Relaxed structures from a DFT study of a free-standing (001) film of 6 cation layers cut from tetragonal (P42/nmc) ZrO2; indexed on a 3.6 × 3.6 × 5.2 Å cell, with 1 × (O replaced by 2 F) on each face per 26 Å² cell

They can include metastable forms, forms that only their symmetry keeps from distorting, and reference structures, such as a clean host or a free molecule. Many lattices were held, and may come from another functional. Learned potentials proposed many of the starting structures, and made any amorphous part.

A film (4 F, 22 O and 12 Zr atoms), relaxed in r2SCAN+rVV10:
38
Lattice="5.0837 0 0 0 5.0837 0 0 0 29.9" pbc="T T F"
F 0.463 3.925 7
O 0.178 1.407 7.268
F 3.053 4.152 7.522
Zr 1.442 0.283 8.178
Zr 4.434 2.783 8.4
O 2.793 1.631 8.854
O 0.8 3.924 9.521
O 0.41 1.367 9.849
O 3.47 3.723 10.198
Zr 1.984 2.448 10.765
Zr 4.767 4.941 11.173
O 3.22 1.138 11.67
O 1.218 3.852 12.149
O 0.814 1.33 12.502
O 3.865 4.046 12.897
Zr 2.347 0.256 13.47
Zr 0.082 2.8 13.83
O 3.671 1.485 14.424
O 1.57 3.893 14.796
O 1.243 1.334 15.152
O 4.179 3.783 15.543
Zr 2.77 2.405 16.161
Zr 0.403 4.985 16.476
O 4.314 1.492 17.179
O 1.745 3.71 17.412
O 1.745 1.161 17.783
O 4.406 4.114 18.246
Zr 0.418 2.437 18.804
Zr 2.827 5.012 19.127
O 3.981 1.552 19.94
O 1.505 3.729 19.98
O 1.46 1.246 20.376
O 3.765 4.217 21.026
Zr 2.648 2.57 21.553
Zr 0.123 0.393 21.673
F 1.275 3.917 22.544
O 4.103 1.702 22.552
F 1.565 1.372 22.9

A film (4 F, 22 O and 12 Zr atoms), relaxed in r2SCAN+rVV10:
38
Lattice="5.0837 0 0 0 5.0837 0 0 0 29.6" pbc="T T F"
F 4.014 1.036 6.98
O 1.474 1.525 7.167
F 3.488 3.651 7.432
Zr 0.071 2.441 8.116
Zr 2.54 0.281 8.278
O 0.836 4.203 8.76
O 3.836 1.531 9.448
O 1.294 1.46 9.711
O 3.351 4.183 10.081
Zr 0.028 0.082 10.674
Zr 2.625 2.511 11.009
O 0.8 3.509 11.525
O 3.893 1.117 12.051
O 1.349 1.136 12.302
O 3.353 3.514 12.757
Zr 0.086 2.489 13.324
Zr 2.621 0.123 13.638
O 0.809 4.188 14.187
O 3.888 1.492 14.679
O 1.346 1.492 14.921
O 3.351 4.188 15.413
Zr 0.08 0.124 15.961
Zr 2.629 2.49 16.276
O 0.813 3.516 16.842
O 3.892 1.138 17.299
O 1.353 1.119 17.548
O 3.343 3.512 18.074
Zr 0.086 2.515 18.591
Zr 2.573 0.086 18.926
O 0.812 4.187 19.519
O 3.839 1.464 19.889
O 1.297 1.536 20.152
O 3.382 4.209 20.84
Zr 0.002 0.287 21.322
Zr 2.616 2.447 21.483
F 0.95 3.657 22.167
O 4.02 1.533 22.432
F 1.476 1.042 22.62

A film (4 F, 22 O and 12 Zr atoms), relaxed in r2SCAN+rVV10:
38
Lattice="5.0837 0 0 0 5.0837 0 0 0 29.7" pbc="T T F"
F 3.588 1.551 7.02
F 1.066 1.118 7.176
O 4.093 4.063 7.523
Zr 2.58 0.059 8.156
Zr 4.919 2.495 8.373
O 1.628 3.471 8.83
O 3.696 1.085 9.513
O 1.146 1.129 9.752
O 4.178 3.495 10.149
Zr 2.388 2.466 10.737
Zr 4.945 0.103 11.059
O 1.66 4.155 11.586
O 3.659 1.473 12.107
O 1.121 1.451 12.356
O 4.205 4.164 12.821
Zr 2.389 0.087 13.38
Zr 4.924 2.471 13.697
O 1.661 3.478 14.245
O 3.662 1.096 14.737
O 1.12 1.091 14.976
O 4.2 3.482 15.471
Zr 2.386 2.458 16.019
Zr 4.924 0.097 16.333
O 1.656 4.153 16.9
O 3.661 1.447 17.357
O 1.117 1.465 17.606
O 4.21 4.157 18.133
Zr 2.385 0.07 18.649
Zr 4.982 2.5 18.984
O 1.659 3.482 19.578
O 3.717 1.121 19.948
O 1.176 1.05 20.21
O 4.174 3.461 20.898
Zr 2.473 2.297 21.381
Zr 4.942 0.138 21.542
F 1.523 4.011 22.227
O 3.541 1.056 22.492
F 1.002 1.541 22.68

A film (4 F, 22 O and 12 Zr atoms), relaxed in r2SCAN+rVV10:
38
Lattice="5.0837 0 0 0 5.0837 0 0 0 29.9" pbc="T T F"
F 3.681 2.063 7.018
F 1.088 2.322 7.245
O 3.411 4.532 7.636
Zr 2.363 0.978 8.218
Zr 4.695 3.312 8.457
O 0.899 4.837 8.891
O 3.715 1.726 9.562
O 1.209 2.127 9.87
O 3.942 4.13 10.286
Zr 0.13 0.596 10.805
Zr 2.668 2.838 11.219
O 1.427 4.418 11.697
O 3.776 1.307 12.197
O 1.206 1.73 12.536
O 3.555 3.733 12.966
Zr 2.286 0.185 13.511
Zr 4.818 2.449 13.884
O 1.036 3.955 14.446
O 3.738 0.949 14.863
O 1.218 1.287 15.186
O 3.842 3.429 15.604
Zr 0.144 4.844 16.203
Zr 2.658 2.096 16.531
O 1.042 3.273 17.181
O 3.934 0.753 17.506
O 1.398 0.785 17.818
O 3.476 3.163 18.309
Zr 0.147 2.157 18.851
Zr 2.615 4.774 19.165
O 0.901 3.785 19.82
O 3.889 1.076 20.115
O 1.343 1.147 20.411
O 3.448 3.822 21.08
Zr 0.051 4.994 21.58
Zr 2.656 2.074 21.728
F 1.016 3.293 22.444
O 4.06 1.158 22.674
F 1.515 0.682 22.882
